Crystal record: Sc3Ru2Ir (P-3m1)

The starting structure is a guess, made by putting other elements into another crystal's structure, and relaxing or resizing it with learned potentials.

The geometry is from r2SCAN (our DFT code, 500 eV cutoff) under symmetry constraints. Single-point runs followed with the hybrid HSE06 (our DFT code). Values from PBEsol (our DFT code) and the machine-learned potential PET-OMat-S follow a separate relaxation.

Computing times, on virtual CPUs of a shared AMD EPYC server
Method | k-points | One run
r2SCAN (our DFT code) | 8×8×3 | 51 s on 1 CPU
r2SCAN (VASP) | 8×8×3 | not given
PBEsol (our DFT code) | 8×8×3 | 31 s on 1 CPU
MS-PBEl (VASP) | 8×8×3 | not given
r2SCAN+SOC (our DFT code) | 8×8×3 | 62 s on 2 CPUs
HSE06 (our DFT code) | 8×8×3 | 43 s on 8 CPUs
HSEsol (our DFT code) | 8×8×3 | 45 s on 8 CPUs
PET-OMat-S | n/a | under 1 s on 1 CPU
One run is the wall time to compute the 12-atom cell from scratch, at fixed geometry with those k-points, plus any analysis of its bands, orbitals and charges, which differs between methods.

HSE06 tends to make a metal's bands too wide and its moments too large, so a GGA is often nearer to measurement. The density of states is a broadened average over interpolated bands, and can be 20% or more from the value at the Fermi level itself.

The crystal is trigonal (P-3m1). Its primitive cell in POSCAR format:
Sc3Ru2Ir
1.0
4.5233 0 0
-2.2616 3.9173 0
0 0 11.0613
Sc Ru Ir
6 4 2
Direct
0 0 0.2479
0 0 0.7521
0.3333 0.6667 0.0817
0.6667 0.3333 0.9183
0.3333 0.6667 0.5838
0.6667 0.3333 0.4162
0 0 0
0 0 0.5
0.3333 0.6667 0.8323
0.6667 0.3333 0.1677
0.3333 0.6667 0.3339
0.6667 0.3333 0.6661

Property | r2SCAN | HSE06 | PBEsol | PET-OMat-S
Formation energy (eV/atom) | −0.804 | n/a | −0.699 | −0.710
Volume per atom (Å³) | 16.33 | n/a | 15.94 | 16.60
Bulk modulus (GPa) | n/a | n/a | 167 | 150
Density of states within 0.4 eV of E_F (states/eV per atom) | 0.58 | 0.42 | 0.65 | n/a
Shear modulus (GPa) | n/a | n/a | 72 | 59
Debye temperature from elasticity (K) | n/a | n/a | 371 | 339
Highest phonon at Γ (cm⁻¹) | n/a | n/a | 272 | 260

It has no band gap in r2SCAN, and the states at the Fermi level are mainly Sc d and Ru d. It has none in HSE06 or HSEsol either.

At 0 K, PBEsol finds no imaginary vibration at the zone centre.